Relaxed surfaces of CdTe2 (Pa-3)

Miller indices refer to the conventional cell with roughly a = 7.2 Å. A slab's termination, or an adsorbate's site, needn't be the most stable one. Unless it was free, the lattice is the bulk crystal's, which may come from another functional.

A (211) slab (16 Cd and 32 Te atoms), relaxed in r2SCAN+rVV10 with the first 21 atoms held:
48
Lattice="10.1445 0 0 0 12.4244 0 0 0 27.7241" pbc="T T F"
Cd 2.536 0 11.583
Cd 7.608 0 11.583
Te 7.608 4.835 11.583
Te 7.608 7.589 11.583
Te 0 10.813 11.749
Te 1.412 6.671 12.232
Te 3.948 9.895 12.398
Cd 0 4.141 13.047
Cd 5.072 4.141 13.047
Te 6.197 10.813 13.696
Te 8.733 1.612 13.862
Te 0 9.895 14.345
Te 2.536 0.694 14.511
Te 2.536 3.448 14.511
Cd 2.536 8.283 14.511
Cd 7.608 8.283 14.511
Te 5.072 6.671 14.677
Te 6.484 2.53 15.16
Te 9.02 5.753 15.326
Cd 0 0 15.975
Cd 5.072 0 15.975
Te 8.683 9.479 7.998
Cd 10.142 11.796 8.502
Te 2.618 8.78 8.581
Te 2.749 11.528 8.655
Te 6.502 10.588 9.264
Te 8.957 1.664 9.518
Cd 0.17 8.39 10.198
Cd 4.983 8.263 10.301
Te 1.143 2.512 10.718
Te 3.638 5.685 10.925
Te 5.071 1.617 11.355
Te 1.023 6.804 16.732
Te 3.438 10.023 16.727
Te 7.609 11.746 17.138
Cd 2.559 4.437 17.2
Cd 7.626 3.934 17.358
Te 5.155 5.988 17.374
Te 8.008 9.039 17.389
Te 0.056 2.605 17.809
Te 4.057 2.065 18.279
Cd 5.391 8.913 18.413
Te 1.246 11.19 18.487
Cd 3.654 11.997 19.511
Te 6.263 2.881 19.711
Cd 7.331 0.2 19.84
Te 10.083 1.015 20.082
Te 5.597 10.599 20.797

A (221) slab (20 Cd and 40 Te atoms), relaxed in r2SCAN+rVV10 with the first 23 atoms held:
60
Lattice="10.1445 0 0 5.0723 15.2168 0 0 0 26.1999" pbc="T T F"
Te 10.145 14.842 10.912
Cd 5.072 11.835 11.042
Cd 10.145 11.835 11.042
Te 10.145 8.829 11.171
Te 11.556 4.976 11.307
Te 7.608 3.103 11.837
Te 14.092 14.467 11.972
Cd 2.536 7.608 12.237
Cd 7.608 7.608 12.237
Te 1.124 0.75 12.502
Te 7.608 12.114 12.638
Te 3.66 10.24 13.168
Te 5.072 6.388 13.303
Cd 5.072 3.382 13.433
Cd 10.145 3.382 13.433
Te 5.072 0.375 13.562
Te 11.556 11.739 13.698
Te 7.608 9.866 14.228
Te 9.02 6.013 14.363
Cd 7.608 14.371 14.628
Cd 12.681 14.371 14.628
Te 11.269 7.513 14.893
Te 2.536 3.66 15.029
Te 10.185 7.04 7.112
Te 6.503 1.97 7.545
Te 10.236 14.688 7.639
Te 12.808 13.521 7.663
Te 10.649 1.903 8.208
Te 8.831 11.714 8.36
Cd 8.577 8.757 8.628
Cd 10.254 4.644 8.715
Te 6.423 13.045 8.69
Cd 11.886 8.558 8.763
Cd 5.405 3.967 9.204
Te 12.612 11.371 9.367
Te 4.083 7.161 9.576
Cd 8.37 1.109 9.702
Cd 2.305 0.346 9.88
Te 6.097 9.01 10
Te 7.725 5.276 10.144
Te 3.454 3.131 10.968
Te 8.562 1.82 15.272
Cd 5.153 9.861 15.798
Te 4.972 13.372 15.924
Cd 10.539 10.081 16.041
Te 6.476 3.438 16.071
Te 5.06 6.894 16.122
Te 2.478 1.432 16.653
Te 9.031 12.586 16.687
Cd 5.285 1.102 17.024
Cd 7.849 6.495 16.979
Cd 11.849 5.909 17.208
Te 13.08 10.199 17.579
Cd 9.908 2.125 17.749
Te 11.518 13.963 17.839
Te 7.236 10.984 18.137
Te 8.949 8.831 18.296
Te 14.459 14.532 18.357
Te 9.683 4.759 18.58
Te 3.176 7.753 18.829

A (302) slab (24 Cd and 48 Te atoms), relaxed in r2SCAN+rVV10 with the first 24 atoms held:
72
Lattice="7.1732 0 0 0 25.8635 0 0 0 25.5428" pbc="T T F"
Te 2.792 3.092 11.169
Te 0.795 16.024 11.169
Te 0.795 9.727 11.282
Te 2.792 22.659 11.282
Cd 0 1.99 11.389
Cd 3.587 14.921 11.389
Te 4.382 7.184 11.497
Te 6.378 20.116 11.497
Te 4.382 0.887 11.61
Te 6.378 13.819 11.61
Cd 3.587 9.948 12.384
Cd 0 22.879 12.384
Te 0.795 6.076 13.159
Te 2.792 19.008 13.159
Te 2.792 12.711 13.271
Te 0.795 25.643 13.271
Cd 3.587 4.974 13.379
Cd 0 17.906 13.379
Te 6.378 10.168 13.487
Te 4.382 23.1 13.487
Te 6.378 3.871 13.599
Te 4.382 16.803 13.599
Cd 3.587 0 14.374
Cd 0 12.932 14.374
Te 0.939 10.196 7.096
Te 2.648 23.127 7.096
Te 6.294 8.109 7.343
Te 4.466 21.041 7.343
Te 4.819 0.989 7.419
Te 0.961 3.526 7.408
Te 5.941 13.921 7.419
Te 2.625 16.457 7.408
Cd 3.506 9.046 8.023
Cd 0.081 21.977 8.023
Te 0.221 0.736 8.455
Cd 3.785 3.431 8.545
Te 3.366 13.668 8.455
Cd 6.975 16.363 8.545
Te 2.8 6.603 9.296
Cd 6.96 11.732 9.314
Te 0.786 19.535 9.296
Cd 3.8 24.664 9.314
Te 6.487 4.385 9.456
Te 4.272 17.317 9.456
Te 4.225 11.106 9.76
Te 6.534 24.037 9.76
Cd 7.024 7.259 10.037
Cd 3.736 20.191 10.037
Te 2.722 8.991 15.07
Te 0.865 21.923 15.07
Te 6.374 0.519 15.405
Te 2.693 2.769 15.365
Te 4.386 13.451 15.405
Te 0.893 15.701 15.365
Te 4.452 6.9 15.493
Te 6.308 19.832 15.493
Cd 0.091 7.866 15.692
Cd 3.495 20.797 15.692
Cd 6.983 3.669 16.358
Cd 3.776 16.601 16.358
Cd 3.796 11.023 16.742
Cd 6.964 23.955 16.742
Te 0.938 12.032 17.126
Te 2.648 24.964 17.126
Cd 3.042 5.379 17.362
Cd 0.545 18.311 17.362
Te 4.38 2.938 17.573
Te 6.329 9.977 17.646
Te 6.38 15.869 17.573
Te 4.431 22.908 17.646
Te 0.449 5.94 17.869
Te 3.138 18.871 17.869

A (210) slab (16 Cd and 32 Te atoms), relaxed in r2SCAN+rVV10 with the first 14 atoms held:
48
Lattice="7.1732 0 0 0 16.0399 0 0 0 27.923" pbc="T T F"
Cd 0 1.604 12.357
Cd 3.587 9.624 12.357
Te 4.382 1.248 13.424
Te 6.378 9.268 13.424
Te 4.382 5.349 13.606
Te 6.378 13.369 13.606
Cd 0 6.416 13.961
Cd 3.587 14.436 13.961
Te 2.792 7.483 14.317
Te 0.795 15.502 14.317
Te 0.795 3.564 14.499
Te 2.792 11.583 14.499
Cd 3.587 3.208 15.565
Cd 0 11.228 15.565
Te 4.635 1.971 7.188
Te 2.852 4.095 7.538
Te 2.472 8.041 7.882
Cd 0.406 2.64 8.029
Te 0.948 15.918 7.967
Cd 3.609 0.199 9.283
Cd 0.125 7.837 9.451
Te 4.326 7.625 9.922
Te 6.437 15.551 10.13
Cd 3.573 4.813 10.281
Te 4.397 11.662 10.28
Te 6.363 3.691 10.39
Cd 7.07 12.801 10.899
Te 2.817 13.793 11.04
Te 0.857 5.714 11.224
Te 2.798 2.065 11.327
Te 0.8 9.986 11.282
Te 6.384 2.747 16.596
Te 4.386 10.866 16.641
Te 4.444 15.138 16.699
Te 6.404 7.059 16.883
Cd 3.483 8.051 17.024
Te 2.777 1.121 17.533
Cd 7.16 -0.001 17.642
Te 0.81 9.19 17.643
Te 2.85 5.301 17.793
Te 0.739 13.227 18.001
Cd 3.712 13.014 18.472
Cd 0.022 4.613 18.64
Cd 3.993 2.172 19.894
Te 4.535 4.934 19.956
Te 6.059 12.81 20.041
Te 6.439 0.717 20.385
Te 1.048 2.841 20.735

A (210) slab (24 Cd and 48 Te atoms), relaxed in r2SCAN+rVV10 with the first 14 atoms held:
72
Lattice="7.1732 0 0 0 16.0399 0 0 0 34.3389" pbc="T T F"
Cd 3.587 3.208 15.565
Cd 0 11.228 15.565
Te 6.378 2.852 16.632
Te 4.382 10.872 16.632
Te 6.378 6.953 16.814
Te 4.382 14.973 16.814
Cd 0 0 17.169
Cd 3.587 8.02 17.169
Te 2.792 1.067 17.525
Te 0.795 9.087 17.525
Te 2.792 5.167 17.707
Te 0.795 13.187 17.707
Cd 0 4.812 18.773
Cd 3.587 12.832 18.773
Te 4.632 2.016 7.196
Te 2.866 4.138 7.619
Te 2.517 8.073 7.867
Te 0.936 15.951 7.968
Cd 0.423 2.678 8.058
Cd 3.603 0.271 9.273
Cd 0.191 7.854 9.452
Te 4.384 7.646 9.89
Te 6.426 15.536 10.125
Te 4.433 11.729 10.2
Te 6.374 3.696 10.414
Cd 3.576 4.854 10.402
Cd 7.057 12.799 11.028
Te 2.803 13.817 10.98
Te 0.841 5.739 11.269
Te 0.853 10.011 11.283
Te 2.776 2.048 11.369
Cd 3.755 9.687 12.203
Cd 7.125 1.494 12.304
Te 4.378 1.181 13.435
Te 6.418 9.256 13.399
Te 4.391 5.323 13.522
Te 6.328 13.38 13.734
Cd 3.494 14.368 13.844
Cd 0.008 6.363 14.07
Te 2.846 7.5 14.218
Te 0.798 15.509 14.32
Te 0.807 3.5 14.498
Te 2.806 11.542 14.472
Te 4.393 4.52 19.841
Te 6.393 12.518 19.867
Te 4.384 8.55 20.019
Te 6.433 0.52 20.121
Cd 3.595 1.657 20.269
Cd 7.081 9.692 20.495
Te 2.742 10.68 20.605
Te 0.805 2.697 20.817
Te 0.791 6.839 20.904
Te 2.832 14.804 20.939
Cd 3.539 6.526 22.035
Cd 0.168 14.372 22.135
Te 6.363 5.972 22.97
Te 4.427 2.281 23.07
Te 4.439 14.048 23.056
Cd 3.47 11.261 23.311
Te 6.39 10.243 23.359
Cd 7.162 3.166 23.937
Te 2.787 4.324 23.925
Te 0.846 12.331 24.139
Te 2.84 8.524 24.214
Te 0.797 0.374 24.449
Cd 3.777 0.166 24.887
Cd 0.016 7.749 25.066
Cd 4.009 5.341 26.281
Te 4.522 8.109 26.371
Te 6.104 15.987 26.472
Te 6.452 3.882 26.72
Te 1.045 6.004 27.143

A (311) slab (20 Cd and 40 Te atoms), relaxed in r2SCAN+rVV10 with the first 24 atoms held:
60
Lattice="10.1445 0 0 5.0723 16.8228 0 0 0 25.3112" pbc="T T F"
Te 2.536 2.121 10.791
Te 6.484 1.104 11.27
Te 6.197 9.515 11.27
Te 5.072 5.266 11.516
Cd 2.536 6.882 11.633
Cd 7.608 6.882 11.633
Cd 5.072 15.293 11.633
Cd 10.145 15.293 11.633
Te 10.145 8.498 11.75
Te 9.02 4.249 11.995
Te 8.733 12.66 11.995
Te 12.681 11.643 12.474
Te 12.681 14.355 12.954
Te 11.269 4.927 13.433
Te 6.484 13.338 13.433
Te 10.145 0.678 13.678
Cd 2.536 2.294 13.796
Cd 7.608 2.294 13.796
Cd 5.072 10.705 13.796
Cd 10.145 10.705 13.796
Te 5.072 3.91 13.913
Te 3.66 8.072 14.158
Te 9.02 16.484 14.158
Te 7.608 7.055 14.637
Te 4.614 0.897 6.865
Te 5.092 14.976 7.34
Te 8.976 13.122 7.449
Te 3.539 4.749 7.541
Cd 7.829 15.765 7.683
Cd 11.743 16.358 7.951
Te 7.753 3.837 8.063
Cd 5.208 6.74 8.38
Te 7.924 6.56 8.563
Te 11.584 5.715 9.037
Te 11.121 13.835 9.013
Cd 5.091 2.779 9.167
Te 10.083 9.746 9.285
Te 5.026 13.122 9.402
Cd 10.152 3.208 9.595
Cd 12.497 11.383 9.649
Cd 7.642 11.633 9.584
Te 8.719 0.324 9.654
Te 3.962 8.86 9.766
Te 7.612 16.21 10.519
Te 7.576 9.768 15.109
Te 6.187 0.306 15.651
Cd 10.301 6.385 15.679
Te 11.679 8.926 15.694
Cd 8.071 14.101 15.69
Cd 12.353 14.378 15.803
Cd 4.873 5.964 15.931
Te 4.972 15.898 16.103
Te 8.543 3.856 16.244
Te 10.271 12.55 16.209
Te 4.083 12.095 16.454
Cd 10.314 1.769 16.824
Te 2.783 2.662 16.873
Te 2.362 5.35 17.368
Te 6.04 13.503 17.726
Te 6.346 4.331 17.79

A (311) slab (20 Cd and 40 Te atoms), relaxed in r2SCAN+rVV10 with the first 30 atoms held:
60
Lattice="10.1445 0 0 5.0723 16.8228 0 0 0 27.474" pbc="T T F"
Te 5.072 14.442 11.399
Cd 5.072 7.647 11.516
Cd 10.145 7.647 11.516
Cd 7.608 16.058 11.516
Cd 12.681 16.058 11.516
Te 5.072 0.851 11.633
Te 3.66 5.014 11.878
Te 9.02 13.425 11.878
Te 7.608 3.997 12.357
Te 7.608 6.709 12.837
Te 11.556 5.692 13.316
Te 11.269 14.103 13.316
Te 10.145 9.854 13.561
Cd 5.072 3.059 13.678
Cd 10.145 3.059 13.678
Cd 7.608 11.47 13.678
Cd 12.681 11.47 13.678
Te 5.072 13.086 13.796
Te 8.733 0.426 14.041
Te 3.948 8.837 14.041
Te 7.608 16.231 14.52
Te 2.536 2.121 15
Te 6.484 1.104 15.479
Te 6.197 9.515 15.479
Te 5.072 5.266 15.724
Cd 2.536 6.882 15.841
Cd 7.608 6.882 15.841
Cd 5.072 15.293 15.841
Cd 10.145 15.293 15.841
Te 10.145 8.498 15.958
Te 13.794 13.737 7.481
Te 7.743 12.957 7.948
Cd 5.114 15.936 8.369
Te 7.868 15.654 8.485
Te 11.616 14.596 8.934
Cd 5.278 12.299 9.45
Te 8.833 9.41 9.572
Cd 10.114 12.132 9.558
Te 8.974 1.193 9.749
Te 2.591 8.389 10.092
Te 12.73 11.093 10.617
Te 6.564 10.137 10.978
Te 1.15 1.848 11.083
Te 8.512 12.767 16.184
Te 9.099 4.38 16.404
Te 13.124 11.671 16.623
Te 12.682 14.379 16.849
Cd 10.484 11.298 17.512
Cd 2.717 2.641 17.794
Cd 7.504 2.1 17.946
Te 11.329 5.131 17.871
Te 10.141 0.827 18.12
Te 5.225 4.075 18.227
Te 6.16 13.712 18.237
Te 9.071 16.808 18.453
Cd 8.729 14.075 19.127
Cd 12.344 14.752 19.655
Te 6.168 0.55 20.046
Te 4.965 15.631 20.034
Te 10.686 12.531 20.206

A (302) slab (24 Cd and 48 Te atoms), relaxed in r2SCAN+rVV10 with the first 26 atoms held:
72
Lattice="7.1732 0 0 0 25.8635 0 0 0 26.317" pbc="T T F"
Cd 0 6.963 11.169
Cd 3.587 19.895 11.169
Te 2.792 3.092 11.943
Te 0.795 16.024 11.943
Te 0.795 9.727 12.056
Te 2.792 22.659 12.056
Cd 0 1.99 12.164
Cd 3.587 14.921 12.164
Te 4.382 7.184 12.271
Te 6.378 20.116 12.271
Te 4.382 0.887 12.384
Te 6.378 13.819 12.384
Cd 3.587 9.948 13.159
Cd 0 22.879 13.159
Te 0.795 6.076 13.933
Te 2.792 19.008 13.933
Te 2.792 12.711 14.046
Te 0.795 25.643 14.046
Cd 3.587 4.974 14.153
Cd 0 17.906 14.153
Te 6.378 10.168 14.261
Te 4.382 23.1 14.261
Te 6.378 3.871 14.374
Te 4.382 16.803 14.374
Cd 3.587 0 15.148
Cd 0 12.932 15.148
Te 4.029 0.998 7.68
Te 2.66 22.752 7.774
Te 0.927 9.986 7.916
Te 0.791 3.986 7.975
Te 2.628 16.385 8.149
Cd 6.63 1.544 8.17
Te 5.93 13.786 8.152
Te 6.323 7.906 8.369
Te 4.467 20.731 8.374
Cd 3.538 8.922 8.837
Cd 0.118 21.769 8.781
Cd 3.403 3.285 9.189
Te 3.362 13.538 9.212
Cd 7.031 16.176 9.287
Cd 3.607 24.774 9.679
Te 0.863 0.032 10.043
Cd 6.979 11.66 10.044
Te 2.797 6.491 10.111
Te 0.77 19.363 10.123
Te 6.271 4.19 10.175
Te 4.315 17.157 10.197
Te 4.247 11.038 10.522
Te 6.268 23.833 10.463
Te 0.66 21.789 15.795
Te 2.681 8.994 15.854
Te 2.685 2.773 16.142
Te 0.728 15.67 16.12
Te 6.383 0.472 16.206
Te 4.356 13.463 16.194
Te 4.449 6.932 16.274
Cd 3.392 21.167 16.273
Cd 0.021 8.053 16.638
Cd 3.445 16.65 17.03
Cd 6.99 3.678 17.128
Te 6.949 19.289 17.105
Cd 3.704 11.057 17.536
Cd 7.125 23.904 17.48
Te 0.88 12.096 17.943
Te 2.736 24.921 17.948
Cd 3.043 5.419 18.147
Te 6.215 16.442 18.168
Te 2.344 19.041 18.165
Te 4.377 2.978 18.342
Te 4.514 22.841 18.401
Te 6.247 10.075 18.543
Te 0.442 5.965 18.637

A (201) slab (16 Cd and 32 Te atoms), relaxed in r2SCAN+rVV10 with the first 20 atoms held:
48
Lattice="7.1732 0 0 0 16.0399 0 0 0 26.6827" pbc="T T F"
Cd 0 3.208 10.935
Cd 3.587 11.228 10.935
Te 4.382 2.141 11.291
Te 2.792 14.08 11.473
Te 6.378 11.583 12.002
Te 0.795 7.483 12.184
Cd 3.587 6.416 12.539
Cd 0 14.436 12.539
Te 6.378 5.349 12.895
Te 0.795 1.248 13.077
Te 4.382 14.791 13.606
Te 2.792 10.691 13.788
Cd 3.587 1.604 14.143
Cd 0 9.624 14.143
Te 4.382 8.557 14.499
Te 2.792 4.456 14.681
Te 6.378 1.96 15.21
Te 0.795 13.899 15.392
Cd 0 4.812 15.747
Cd 3.587 12.832 15.747
Te 2.546 2.047 7.32
Te 2.699 13.818 7.416
Te 6.344 5.022 7.635
Cd 3.578 4.662 8.127
Te 4.472 11.811 8.101
Te 2.618 7.432 8.162
Te 7.1 2.195 8.289
Cd 0.031 12.977 8.496
Cd 3.69 15.871 9.232
Cd 7.131 7.109 9.444
Te 6.521 15.449 9.655
Te 0.795 10.624 9.949
Te 4.394 8.181 10.175
Te 2.728 4.271 10.799
Te 6.315 11.769 15.883
Te 0.807 7.859 16.508
Te 4.382 5.416 16.734
Te 2.934 0.591 17.028
Cd 3.545 8.931 17.239
Cd 0.103 0.168 17.45
Cd 3.618 3.063 18.186
Te 3.514 13.845 18.394
Te 6.205 8.607 18.521
Te 0.885 4.229 18.582
Cd 7.164 11.378 18.555
Te 2.758 11.018 19.048
Te 6.285 2.222 19.267
Te 6.133 13.993 19.362

A (310) slab (20 Cd and 40 Te atoms), relaxed in r2SCAN+rVV10 with the first 25 atoms held:
60
Lattice="7.1732 0 0 0 22.6838 0 0 0 27.2303" pbc="T T F"
Te 6.378 14.242 11.47
Cd 0 0 11.598
Cd 0 11.342 11.598
Te 0.795 8.442 11.727
Te 2.792 12.348 12.101
Te 6.378 18.276 12.23
Te 4.382 22.181 12.604
Cd 3.587 7.939 12.732
Cd 3.587 19.281 12.732
Te 2.792 16.381 12.861
Te 0.795 20.287 13.235
Te 4.382 3.531 13.364
Te 6.378 7.437 13.738
Cd 0 4.537 13.867
Cd 0 15.879 13.867
Te 0.795 1.637 13.995
Te 2.792 5.542 14.369
Te 6.378 11.47 14.498
Te 4.382 15.376 14.872
Cd 3.587 1.134 15.001
Cd 3.587 12.476 15.001
Te 2.792 9.576 15.129
Te 0.795 13.482 15.504
Te 4.382 19.41 15.632
Te 6.378 0.631 16.006
Te 1.113 21.804 7.057
Te 2.547 7.165 8.178
Cd 3.491 21.213 8.48
Te 4.402 16.936 8.624
Te 6.473 20.873 8.949
Te 0.803 15.102 9.377
Cd 7.058 17.94 9.459
Cd 0.21 6.511 9.617
Te 6.436 2.26 9.785
Te 2.783 18.804 9.847
Te 4.376 6.295 10.081
Te 2.845 0.502 10.54
Cd 3.879 3.411 10.538
Cd 3.552 14.889 10.539
Te 0.904 4.115 10.992
Te 4.408 10.35 11.041
Cd 0.021 8.866 16.069
Te 0.719 17.639 16.382
Cd 7.039 20.461 16.455
Te 2.766 21.436 16.583
Te 6.485 4.82 16.884
Cd 3.71 5.959 17.056
Te 4.441 8.778 17.219
Cd 3.468 16.763 17.208
Te 2.933 3.019 17.453
Te 0.943 6.796 17.917
Te 4.284 12.713 18.026
Cd 6.74 14.19 17.96
Cd 0.15 2.147 18.269
Te 6.201 16.911 18.456
Te 2.537 14.657 18.965
Cd 3.95 22.252 19.046
Te 6.432 20.785 19.334
Te 4.576 2.264 19.545
Te 1.07 0.072 20.087

A (311) slab (20 Cd and 40 Te atoms), relaxed in r2SCAN+rVV10 with the first 18 atoms held:
60
Lattice="10.1445 0 0 5.0723 16.8228 0 0 0 24.7147" pbc="T T F"
Te 8.733 0.426 10.557
Te 3.948 8.837 10.557
Te 7.608 16.231 11.036
Te 2.536 2.121 11.516
Te 6.484 1.104 11.995
Te 6.197 9.515 11.995
Te 5.072 5.266 12.24
Cd 2.536 6.882 12.357
Cd 7.608 6.882 12.357
Cd 5.072 15.293 12.357
Cd 10.145 15.293 12.357
Te 10.145 8.498 12.474
Te 9.02 4.249 12.72
Te 8.733 12.66 12.72
Te 12.681 11.643 13.199
Te 12.681 14.355 13.678
Te 11.269 4.927 14.158
Te 6.484 13.338 14.158
Te 3.423 10.931 6.978
Te 6.005 9.996 7.287
Te 0.657 0.045 7.455
Te 5.362 0.819 7.489
Te 4.599 14.361 7.585
Te 3.954 4.963 8.084
Te 8.979 13.19 8.159
Cd 8.294 16.009 8.186
Cd 5.214 7.493 8.365
Cd 12.318 15.876 8.48
Te 7.887 3.791 8.701
Cd 10.303 7.5 9.067
Te 7.722 6.46 9.342
Te 1.8 5.419 9.74
Cd 7.182 11.365 9.717
Cd 12.887 11.416 9.686
Cd 5.239 2.588 9.777
Te 11.071 13.733 9.89
Te 10.089 10.006 10.13
Te 4.997 13.253 10.173
Cd 10.154 2.961 10.325
Cd 5.062 10.803 14.39
Te 10.22 0.511 14.541
Te 5.128 3.758 14.585
Te 4.146 0.031 14.825
Cd 9.978 11.176 14.938
Cd 2.33 2.348 15.029
Cd 8.035 2.399 14.998
Te 3.272 8.345 14.974
Te 7.495 7.304 15.373
Cd 4.913 6.264 15.648
Te 7.33 9.973 16.014
Cd 7.971 14.711 16.235
Cd 10.003 6.271 16.35
Cd 11.995 14.578 16.529
Te 6.238 0.574 16.556
Te 11.263 8.801 16.631
Te 5.545 16.226 17.13
Te 9.855 12.945 17.226
Te 4.415 13.719 17.259
Te 9.212 3.768 17.428
Te 1.649 2.833 17.737

A (310) slab (20 Cd and 40 Te atoms), relaxed in r2SCAN+rVV10 with the first 26 atoms held:
60
Lattice="7.1732 0 0 0 22.6838 0 0 0 27.8617" pbc="T T F"
Te 0.795 4.408 11.598
Te 4.382 10.336 11.727
Te 6.378 14.242 12.101
Cd 0 0 12.23
Cd 0 11.342 12.23
Te 0.795 8.442 12.358
Te 2.792 12.348 12.732
Te 6.378 18.276 12.861
Te 4.382 22.181 13.235
Cd 3.587 7.939 13.364
Cd 3.587 19.281 13.364
Te 2.792 16.381 13.492
Te 0.795 20.287 13.867
Te 4.382 3.531 13.995
Te 6.378 7.437 14.369
Cd 0 4.537 14.498
Cd 0 15.879 14.498
Te 0.795 1.637 14.627
Te 2.792 5.542 15.001
Te 6.378 11.47 15.129
Te 4.382 15.376 15.504
Cd 3.587 1.134 15.632
Cd 3.587 12.476 15.632
Te 2.792 9.576 15.761
Te 0.795 13.482 16.135
Te 4.382 19.41 16.264
Te 4.659 1.128 7.176
Te 0.998 21.608 7.706
Te 2.861 3.143 7.872
Cd 0.407 1.634 8.151
Te 2.456 7.147 8.676
Cd 3.712 21.761 9.014
Te 4.519 17.051 9.305
Te 6.5 20.852 9.777
Te 0.852 15.058 10.012
Cd 0.06 6.731 10.122
Cd 0.114 17.877 10.182
Te 2.891 19.021 10.361
Te 6.359 2.399 10.616
Te 4.306 6.398 10.627
Cd 3.55 3.524 10.709
Cd 3.605 14.965 11.147
Te 2.798 0.611 11.281
Te 6.384 0.523 16.581
Cd 0.019 8.853 16.714
Te 0.719 17.42 17.235
Cd 7.137 20.294 17.153
Te 2.773 21.419 17.246
Te 6.478 4.797 17.5
Cd 3.701 5.941 17.68
Cd 3.647 17.087 17.74
Te 4.438 8.76 17.85
Te 2.914 2.966 18.084
Te 0.932 6.767 18.556
Cd 0.125 2.057 18.847
Te 6.042 16.671 19.186
Cd 3.994 22.184 19.711
Te 6.448 20.675 19.99
Te 4.585 2.21 20.156
Te 1.072 0.006 20.686

A (320) slab (24 Cd and 48 Te atoms), relaxed in r2SCAN+rVV10 with the first 26 atoms held:
72
Lattice="7.1732 0 0 0 25.8635 0 0 0 25.7632" pbc="T T F"
Te 2.792 5.081 10.615
Te 6.378 20.782 11.169
Te 0.795 1.215 11.282
Cd 0 8.953 11.389
Cd 3.587 21.885 11.389
Te 6.378 16.69 11.497
Te 0.795 22.987 11.61
Te 4.382 12.824 12.164
Te 2.792 19.121 12.277
Cd 3.587 0.995 12.384
Cd 0 13.927 12.384
Te 4.382 8.732 12.492
Te 2.792 15.029 12.605
Te 6.378 4.866 13.159
Te 0.795 11.163 13.271
Cd 3.587 5.969 13.379
Cd 0 18.9 13.379
Te 6.378 0.774 13.487
Te 0.795 7.071 13.599
Te 4.382 22.772 14.153
Te 2.792 3.205 14.266
Cd 3.587 10.942 14.374
Cd 0 23.874 14.374
Te 4.382 18.68 14.481
Te 2.792 24.976 14.594
Te 6.378 14.814 15.148
Te 6.176 0.751 7.139
Te 1.155 6.908 7.129
Te 0.806 2.885 7.317
Te 5.963 22.203 7.361
Te 4.017 18.575 7.948
Cd 3.332 1.594 7.951
Te 4.012 14.72 8.044
Te 3.44 21.33 8.198
Te 2.69 24.706 8.286
Cd 6.595 19.696 8.519
Cd 6.649 14.94 8.581
Cd 3.533 7.046 8.673
Te 6.434 10.706 9.019
Te 6.494 6.696 9.218
Te 0.856 17.309 9.306
Cd 7.02 24.823 9.318
Cd 4.037 12.224 9.4
Te 0.931 12.813 9.637
Cd 0.11 3.883 9.981
Te 4.444 2.914 10.228
Te 2.844 9.334 10.279
Cd 3.701 16.67 10.279
Te 4.299 24.632 10.531
Te 0.712 21.126 15.232
Cd 0.114 3.225 15.484
Te 6.431 10.561 15.484
Te 0.857 16.981 15.536
Cd 3.696 16.012 15.782
Te 4.518 7.082 16.126
Cd 0.451 7.671 16.363
Cd 3.434 20.935 16.445
Te 4.442 2.586 16.457
Te 2.907 13.199 16.545
Te 2.847 9.189 16.744
Cd 7.12 12.849 17.09
Cd 3.008 0.199 17.244
Cd 3.062 4.955 17.182
Te 6.277 21.053 17.478
Te 7.026 24.429 17.566
Te 0.425 5.175 17.719
Te 0.43 1.32 17.815
Cd 6.919 18.301 17.813
Te 4.393 17.01 18.446
Te 2.376 23.555 18.403
Te 4.742 12.987 18.634
Te 2.589 19.144 18.625
